Relaxed crystal structures

Ag2NiCoO4 (P2/m), relaxed in r2SCAN:
{"group": "P2/m", "cell": {"a": 5.059, "b": 2.865, "c": 6.336, "beta": 104.7}, "sites": [["Ag", "1a", 0, 0, 0], ["Ag", "1e", 0.5, 0.5, 0], ["Ni", "1f", 0, 0.5, 0.5], ["Co", "1g", 0.5, 0, 0.5], ["O", "2m", 0.125, 0, 0.3469], ["O", "2n", 0.4012, 0.5, 0.662]]}

Ag2NiO2 (P-31m), relaxed in r2SCAN:
{"group": "P-31m", "cell": {"a": 4.999, "c": 8.65}, "sites": [["Ni", "1a", 0, 0, 0], ["Ni", "2c", "1/3", "2/3", 0], ["O", "6k", 0.3515, 0, 0.1123], ["Ag", "6k", 0.3336, 0, 0.3671]]}

Ag4Mg2Ni3O8 (P2/m), relaxed in r2SCAN:
{"group": "P2/m", "cell": {"a": 5.096, "b": 2.884, "c": 13.45, "beta": 97.87}, "sites": [["Ni", "1a", 0, 0, 0], ["Ni", "2n", 0.2253, 0.5, 0.18], ["Mg", "2m", 0.7151, 0, 0.1743], ["O", "2m", 0.3288, 0, 0.103], ["O", "2n", 0.8976, 0.5, 0.0938], ["O", "2m", 0.0997, 0, 0.2513], ["O", "2n", 0.5619, 0.5, 0.251], ["Ag", "2m", 0.135, 0, 0.4154], ["Ag", "2n", 0.631, 0.5, 0.4118]]}

Ag6Mg2Ni3O8 (P2/m), relaxed in r2SCAN:
{"group": "P2/m", "cell": {"a": 5.097, "b": 2.886, "c": 15.801, "beta": 97.34}, "sites": [["Ni", "1a", 0, 0, 0], ["Ni", "2n", 0.2143, 0.5, 0.1541], ["Mg", "2m", 0.7056, 0, 0.1478], ["O", "2m", 0.3198, 0, 0.0884], ["O", "2n", 0.8888, 0.5, 0.0815], ["O", "2m", 0.0873, 0, 0.2145], ["O", "2n", 0.5505, 0.5, 0.2146], ["Ag", "2m", 0.1128, 0, 0.3523], ["Ag", "2n", 0.6131, 0.5, 0.3504], ["Ag", "1f", 0, 0.5, 0.5], ["Ag", "1g", 0.5, 0, 0.5]]}

Ag2NiO2 (P-3m1), relaxed in r2SCAN:
{"group": "P-3m1", "cell": {"a": 5.781, "c": 8.635}, "sites": [["Ni", "1a", 0, 0, 0], ["Ni", "3e", 0.5, 0, 0], ["O", "6i", 0.1751, 0.8249, 0.1108], ["O", "2d", "1/3", "2/3", 0.8853], ["Ag", "6i", 0.1667, 0.8333, 0.3662], ["Ag", "2d", "1/3", "2/3", 0.6311]]}

Ag6Ni5O8 (P2/m), relaxed in r2SCAN:
{"group": "P2/m", "cell": {"a": 5.059, "b": 2.859, "c": 15.888, "beta": 96.97}, "sites": [["Ni", "1a", 0, 0, 0], ["Ni", "2n", 0.2129, 0.5, 0.1527], ["Ni", "2m", 0.7061, 0, 0.1484], ["O", "2m", 0.3236, 0, 0.0876], ["O", "2n", 0.8856, 0.5, 0.0823], ["O", "2m", 0.08, 0, 0.2127], ["O", "2n", 0.553, 0.5, 0.2117], ["Ag", "2m", 0.1153, 0, 0.352], ["Ag", "2n", 0.615, 0.5, 0.3504], ["Ag", "1f", 0, 0.5, 0.5], ["Ag", "1g", 0.5, 0, 0.5]]}
